Relaxed structures from a DFT study of these cases:
- Ag in place of one Si atom in the top plane of the Si-terminated C54-TiSi2(111) surface; axes a < b < c
- Ag in place of one Si atom 0.6 Å below the Si-terminated C54-TiSi2(111) surface; axes a < b < c
- Ag in place of one Si atom 3.1 Å below the Si-terminated C54-TiSi2(111) surface; axes a < b < c
- Ag in place of one Si atom 4.4 Å below the Si-terminated C54-TiSi2(111) surface; axes a < b < c

They can include metastable forms, forms that only their symmetry keeps from distorting, and reference structures, such as a clean host or a free molecule. Many lattices were held, and may come from another functional. Learned potentials proposed many of the starting structures, and made any amorphous part.

A slab (36 Si and 18 Ti atoms), relaxed in rev-vdW-DF2 with the first 15 atoms held:
54
Lattice="7.6399 0 0 -3.5942 8.9087 0 0 0 24.4" pbc="T T F"
Si 1.923 2.756 5.5
Si -1.822 5.725 5.5
Si 2.073 8.695 5.5
Si 4.988 2.775 6.434
Si 1.243 5.744 6.434
Si -2.502 8.714 6.434
Ti 3.425 0.784 6.756
Ti -0.319 3.754 6.756
Ti 3.576 6.724 6.756
Ti 6.49 0.804 7.689
Ti 2.746 3.773 7.689
Ti -0.999 6.743 7.689
Si 1.183 1.783 8.011
Si 5.079 4.752 8.011
Si 1.334 7.722 8.011
Si 4.259 1.829 8.927
Si 0.514 4.798 8.927
Si 4.409 7.768 8.927
Si -1.104 2.859 9.214
Si 2.791 5.828 9.214
Si -0.954 8.798 9.214
Si 1.946 2.857 10.141
Si -1.799 5.826 10.141
Si 2.096 8.795 10.141
Ti 0.39 0.863 10.506
Ti 4.285 3.833 10.506
Ti 0.541 6.802 10.506
Ti 3.433 0.91 11.421
Ti -0.311 3.879 11.421
Ti 3.584 6.849 11.421
Si 5.78 1.843 11.719
Si 2.035 4.812 11.72
Si -1.71 7.783 11.719
Si 1.24 1.916 12.703
Si 5.135 4.885 12.703
Si 1.391 7.854 12.703
Si 3.512 2.935 12.993
Si -0.233 5.905 12.993
Si 3.663 8.874 12.994
Si -1.051 2.947 13.75
Si 2.845 5.917 13.75
Si -0.9 8.887 13.751
Ti 5.021 0.97 14.355
Ti 1.277 3.939 14.354
Ti -2.468 6.909 14.355
Ti 0.487 1.026 15.139
Ti 4.382 3.996 15.139
Ti 0.638 6.965 15.139
Si 2.802 2.105 15.494
Si -0.942 5.073 15.494
Si 2.953 8.043 15.494
Si 6.514 2.736 16.108
Si 2.768 5.705 16.108
Si -0.976 8.675 16.108

A slab (1 Ag, 35 Si and 18 Ti atoms), relaxed in rev-vdW-DF2 with the first 15 atoms held:
54
Lattice="7.6399 0 0 -3.5942 8.9087 0 0 0 24.4" pbc="T T F"
Si 1.923 2.756 5.5
Si -1.822 5.725 5.5
Si 2.073 8.695 5.5
Si 4.988 2.775 6.434
Si 1.243 5.744 6.434
Si -2.502 8.714 6.434
Ti 3.425 0.784 6.756
Ti -0.319 3.754 6.756
Ti 3.576 6.724 6.756
Ti 6.49 0.804 7.689
Ti 2.746 3.773 7.689
Ti -0.999 6.743 7.689
Si 1.183 1.783 8.011
Si 5.079 4.752 8.011
Si 1.334 7.722 8.011
Si 4.256 1.819 8.928
Si 0.508 4.802 8.927
Si 4.41 7.764 8.93
Si -1.112 2.861 9.209
Si 2.787 5.83 9.213
Si -0.956 8.792 9.219
Si 1.946 2.849 10.145
Si 2.103 8.792 10.14
Si -1.812 5.847 10.156
Ti 0.392 0.868 10.497
Ti 4.278 3.826 10.497
Ti 0.536 6.807 10.504
Ti 3.439 0.899 11.419
Ti -0.311 3.886 11.416
Ti 3.589 6.849 11.425
Si 5.784 1.842 11.709
Si 2.036 4.807 11.71
Si -1.702 7.816 11.779
Si 1.236 1.904 12.703
Si 5.118 4.851 12.684
Si 1.385 7.865 12.702
Si 3.503 2.909 12.991
Si -0.256 5.9 13
Si 3.669 8.883 12.987
Si -1.043 2.962 13.723
Si 2.806 5.915 13.726
Si -0.885 8.878 13.966
Ti 5.068 0.999 14.305
Ti -2.516 6.86 14.286
Ti 1.264 3.945 14.36
Ti 0.491 1.021 15.144
Ti 4.35 3.948 15.138
Ti 0.61 6.977 15.128
Si 2.83 1.904 15.495
Si -1.009 5.123 15.549
Si 2.94 8.034 15.507
Si -1.1 2.756 16.081
Si 2.709 5.678 16.075
Ag -1.661 8.022 16.66

A slab (1 Ag, 35 Si and 18 Ti atoms), relaxed in rev-vdW-DF2 with the first 15 atoms held:
54
Lattice="7.6399 0 0 -3.5942 8.9087 0 0 0 24.4" pbc="T T F"
Si 1.923 2.756 5.5
Si -1.822 5.725 5.5
Si 2.073 8.695 5.5
Si 4.988 2.775 6.434
Si 1.243 5.744 6.434
Si -2.502 8.714 6.434
Ti 3.425 0.784 6.756
Ti -0.319 3.754 6.756
Ti 3.576 6.724 6.756
Ti 6.49 0.804 7.689
Ti 2.746 3.773 7.689
Ti -0.999 6.743 7.689
Si 1.183 1.783 8.011
Si 5.079 4.752 8.011
Si 1.334 7.722 8.011
Si 4.254 1.818 8.927
Si 0.512 4.798 8.93
Si 4.411 7.765 8.929
Si -1.112 2.86 9.21
Si 2.789 5.832 9.204
Si -0.955 8.795 9.224
Si 1.948 2.846 10.145
Si 2.096 8.8 10.148
Si -1.816 5.854 10.161
Ti 0.388 0.861 10.501
Ti 4.281 3.828 10.489
Ti 0.533 6.814 10.498
Ti 3.437 0.891 11.44
Ti -0.305 3.874 11.413
Ti 3.59 6.86 11.415
Si 5.774 1.85 11.722
Si 2.048 4.818 11.687
Si -1.71 7.82 11.809
Si 1.231 1.875 12.704
Si 5.104 4.86 12.685
Si 1.372 7.862 12.701
Si -0.272 5.914 12.945
Si 3.484 2.931 12.964
Si 3.66 8.874 12.999
Si 2.797 5.935 13.747
Si -1.058 2.954 13.791
Si -0.917 8.816 14.103
Ti 1.241 3.983 14.157
Ti 5.036 0.978 14.315
Ti -2.531 6.849 14.312
Ti 0.617 6.871 15.104
Ti 0.433 1.021 15.169
Ti 4.322 3.919 15.15
Si 2.779 1.96 15.428
Si -0.998 4.988 15.448
Si 2.918 8.001 15.497
Si 2.769 5.664 16.123
Si 6.34 2.599 16.194
Ag 1.153 3.543 16.796

A slab (1 Ag, 35 Si and 18 Ti atoms), relaxed in rev-vdW-DF2 with the first 15 atoms held:
54
Lattice="7.6399 0 0 -3.5942 8.9087 0 0 0 24.4" pbc="T T F"
Si 1.923 2.756 5.5
Si -1.822 5.725 5.5
Si 2.073 8.695 5.5
Si 4.988 2.775 6.434
Si 1.243 5.744 6.434
Si -2.502 8.714 6.434
Ti 3.425 0.784 6.756
Ti -0.319 3.754 6.756
Ti 3.576 6.724 6.756
Ti 6.49 0.804 7.689
Ti 2.746 3.773 7.689
Ti -0.999 6.743 7.689
Si 1.183 1.783 8.011
Si 5.079 4.752 8.011
Si 1.334 7.722 8.011
Si 4.26 1.827 8.926
Si 0.512 4.8 8.929
Si 4.407 7.766 8.927
Si -1.104 2.856 9.21
Si 2.788 5.831 9.215
Si -0.954 8.794 9.216
Si 1.944 2.852 10.135
Si -1.8 5.834 10.14
Si 2.095 8.798 10.144
Ti 0.386 0.854 10.51
Ti 4.281 3.839 10.499
Ti 0.541 6.807 10.514
Ti 3.447 0.901 11.414
Ti -0.315 3.883 11.403
Ti 3.587 6.85 11.43
Si 5.785 1.849 11.721
Si 2.037 4.81 11.733
Si -1.707 7.788 11.74
Si 1.237 1.914 12.669
Si 5.12 4.894 12.699
Si 1.388 7.852 12.728
Si 3.51 2.937 12.967
Si -0.225 5.893 12.991
Si 3.653 8.854 13.05
Si -1.047 2.962 13.742
Si 2.698 0.005 13.762
Si 2.816 5.905 13.76
Ti 5.034 1.003 14.307
Ti 1.284 3.895 14.333
Ti -2.484 6.923 14.361
Ti 0.524 1.097 15.091
Ti 4.37 3.969 15.126
Ti 0.641 6.929 15.151
Si -0.953 5.032 15.44
Si 2.813 2.058 15.484
Si 6.427 2.65 16.107
Si 2.739 5.665 16.1
Si -1.061 8.602 16.119
Ag 2.934 8.173 16.245

A slab (1 Ag, 35 Si and 18 Ti atoms), relaxed in rev-vdW-DF2 with the first 15 atoms held:
54
Lattice="7.6399 0 0 -3.5942 8.9087 0 0 0 24.4" pbc="T T F"
Si 1.923 2.756 5.5
Si -1.822 5.725 5.5
Si 2.073 8.695 5.5
Si 4.988 2.775 6.434
Si 1.243 5.744 6.434
Si -2.502 8.714 6.434
Ti 3.425 0.784 6.756
Ti -0.319 3.754 6.756
Ti 3.576 6.724 6.756
Ti 6.49 0.804 7.689
Ti 2.746 3.773 7.689
Ti -0.999 6.743 7.689
Si 1.183 1.783 8.011
Si 5.079 4.752 8.011
Si 1.334 7.722 8.011
Si 4.254 1.835 8.928
Si 0.503 4.793 8.923
Si 4.412 7.761 8.928
Si -1.106 2.853 9.225
Si 2.777 5.816 9.184
Si -0.948 8.795 9.227
Si 1.955 2.859 10.146
Si -1.799 5.831 10.146
Si 2.112 8.781 10.187
Ti 0.404 0.883 10.482
Ti 4.281 3.854 10.512
Ti 0.529 6.797 10.507
Ti 3.438 0.916 11.442
Ti -0.316 3.87 11.436
Ti 3.566 6.772 11.356
Si 2.013 4.807 11.719
Si -1.763 7.802 11.744
Si 5.792 1.83 11.75
Si 1.285 1.97 12.736
Si 5.147 4.902 12.711
Si 1.306 7.847 12.709
Si 3.537 2.949 13.021
Si -0.241 5.906 13.015
Ag 3.657 8.879 13.058
Si 2.871 5.953 13.729
Si 2.605 0.011 13.764
Si -0.999 2.893 13.804
Ti 4.946 0.992 14.44
Ti 1.311 3.976 14.386
Ti -2.421 6.861 14.47
Ti 4.413 4.034 15.15
Ti 0.639 6.954 15.169
Ti 0.538 1.142 15.318
Si -0.906 5.05 15.519
Si 2.981 8.097 15.452
Si 2.827 2.178 15.556
Si 2.811 5.782 16.098
Si -0.9 8.738 16.119
Si 6.44 2.745 16.181

A slab (1 Ag, 35 Si and 18 Ti atoms), relaxed in rev-vdW-DF2 with the first 15 atoms held:
54
Lattice="7.6399 0 0 -3.5942 8.9087 0 0 0 24.4" pbc="T T F"
Si 1.923 2.756 5.5
Si -1.822 5.725 5.5
Si 2.073 8.695 5.5
Si 4.988 2.775 6.434
Si 1.243 5.744 6.434
Si -2.502 8.714 6.434
Ti 3.425 0.784 6.756
Ti -0.319 3.754 6.756
Ti 3.576 6.724 6.756
Ti 6.49 0.804 7.689
Ti 2.746 3.773 7.689
Ti -0.999 6.743 7.689
Si 1.183 1.783 8.011
Si 5.079 4.752 8.011
Si 1.334 7.722 8.011
Si 4.256 1.821 8.926
Si 0.52 4.793 8.95
Si 4.391 7.756 8.936
Si -1.095 2.831 9.196
Si -0.967 8.808 9.211
Si 2.785 5.791 9.302
Si 1.934 2.856 10.123
Si -1.807 5.85 10.142
Si 2.1 8.801 10.145
Ti 0.397 0.847 10.53
Ti 4.338 3.811 10.51
Ti 0.522 6.839 10.494
Ti 3.439 0.921 11.43
Ti -0.418 3.847 11.395
Ti 3.65 6.927 11.448
Si 5.775 1.817 11.755
Si -1.669 7.797 11.763
Ag 2.03 4.755 11.866
Si 1.247 1.986 12.707
Si 5.117 4.921 12.733
Si 1.425 7.843 12.721
Si -0.165 5.879 13.002
Si 3.704 8.902 13.038
Si 3.541 2.93 13.052
Si -1.034 2.965 13.774
Si 2.898 5.984 13.844
Si -0.852 8.908 13.793
Ti 5.06 0.967 14.413
Ti -2.418 6.935 14.407
Ti 1.29 3.91 14.563
Ti 0.512 1.026 15.182
Ti 4.389 3.988 15.202
Ti 0.65 6.985 15.183
Si 2.836 2.06 15.522
Si -0.934 5.073 15.5
Si 2.98 8.016 15.529
Si -1.095 2.75 16.135
Si 2.772 5.695 16.192
Si -0.98 8.655 16.161
